Relaxed crystal structures

N2S3Br2 (P21), relaxed in r2SCAN+D4:
{"group": "P2_1", "cell": {"a": 6.681, "b": 7.235, "c": 7.845, "beta": 119.59}, "sites": [["S", "2a", 0.9152, -0.073, 0.1997], ["S", "2a", 0.2098, 0.0807, 0.2278], ["S", "2a", 0.2309, 0.0115, 0.5845], ["N", "2a", 0.0007, -0.0944, 0.425], ["N", "2a", 0.3323, 0.0983, 0.4611], ["Br", "2a", 0.615, 0.1734, 0.0957], ["Br", "2a", 0.9073, 0.0459, 0.8105]]}

N2S3Cl2 (P21), relaxed in r2SCAN+D4:
{"group": "P2_1", "cell": {"a": 5.987, "b": 7.662, "c": 6.769, "beta": 105.09}, "sites": [["S", "2a", 0.0656, 0.02, 0.6192], ["S", "2a", 0.3348, 0.2173, 0.6545], ["S", "2a", 1.0949, 0.2332, 0.9525], ["N", "2a", 0.9577, 0.0856, 0.7947], ["N", "2a", 0.2877, 0.3007, 0.8591], ["Cl", "2a", 0.2743, 0.7881, 0.7267], ["Cl", "2a", 0.2861, 0.0062, 0.2691]]}

CN2S2Cl (P21/c), relaxed in r2SCAN+D4:
{"group": "P2_1/n", "cell": {"a": 6.812, "b": 7.09, "c": 9.17, "beta": 90.06}, "sites": [["C", "4e", 0.0903, 0.0547, 0.0108], ["N", "4e", 0.1789, 0.0568, 0.1386], ["N", "4e", 0.166, 0.1501, 0.8966], ["S", "4e", 0.3797, 0.1755, 0.1438], ["S", "4e", 0.3558, 0.2676, 0.9291], ["Cl", "4e", 0.752, 0.3863, 0.0381]]}

CN2S2Cl (Cmmm), relaxed in r2SCAN+D4:
{"group": "Cmmm", "cell": {"a": 18.21, "b": 7.959, "c": 3.975}, "sites": [["C", "4g", 0.0406, 0, 0], ["N", "8p", 0.0766, 0.1464, 0], ["S", "8p", 0.164, 0.1295, 0], ["Cl", "4g", 0.3081, 0, 0]]}

N2S3ClF (P21), relaxed in r2SCAN+D4:
{"group": "P2_1", "cell": {"a": 5.94, "b": 8.738, "c": 5.982, "beta": 112.78}, "sites": [["S", "2a", 0.1367, 0.883, 0.2884], ["S", "2a", 0.0837, 0.1282, 0.2584], ["S", "2a", 0.3622, 0.032, 0.7223], ["N", "2a", 0.2665, 0.8742, 0.5701], ["N", "2a", 0.2411, 0.1626, 0.5425], ["F", "2a", 0.3548, 0.8733, 0.1804], ["Cl", "2a", 0.8305, 0.0044, 0.7681]]}

N3S4Cl (P21/m), relaxed in r2SCAN+D4:
{"group": "P2_1/m", "cell": {"a": 6.53, "b": 6.431, "c": 8.645, "beta": 106.76}, "sites": [["N", "2e", 0.0525, 0.25, 0.2258], ["N", "2e", 0.6029, 0.25, 0.3155], ["N", "2e", 0.6571, 0.25, 0.0205], ["S", "2e", 0.0914, 0.25, 0.4143], ["S", "2e", 0.5018, 0.25, 0.1304], ["S", "2e", 0.8005, 0.25, 0.4716], ["S", "2e", 0.9066, 0.25, 0.0502], ["Cl", "2e", 0.1577, 0.25, 0.7434]]}

N3S4Br (P21/m), relaxed in r2SCAN+D4:
{"group": "P2_1/m", "cell": {"a": 6.481, "b": 6.544, "c": 9.025, "beta": 105.98}, "sites": [["N", "2e", 0.0651, 0.25, 0.2336], ["N", "2e", 0.6057, 0.25, 0.3134], ["N", "2e", 0.6731, 0.25, 0.0337], ["S", "2e", 0.0964, 0.25, 0.413], ["S", "2e", 0.5117, 0.25, 0.1364], ["S", "2e", 0.7994, 0.25, 0.464], ["S", "2e", 0.9243, 0.25, 0.0652], ["Br", "2e", 0.1632, 0.25, 0.7458]]}

N3S4Br (P21/m), relaxed in r2SCAN+rVV10:
{"group": "P2_1/m", "cell": {"a": 6.438, "b": 6.472, "c": 9.01, "beta": 105.83}, "sites": [["N", "2e", 0.0651, 0.25, 0.2326], ["N", "2e", 0.6021, 0.25, 0.3128], ["N", "2e", 0.671, 0.25, 0.0327], ["S", "2e", 0.0961, 0.25, 0.4122], ["S", "2e", 0.5081, 0.25, 0.1355], ["S", "2e", 0.7968, 0.25, 0.4633], ["S", "2e", 0.9238, 0.25, 0.0641], ["Br", "2e", 0.1643, 0.25, 0.7463]]}
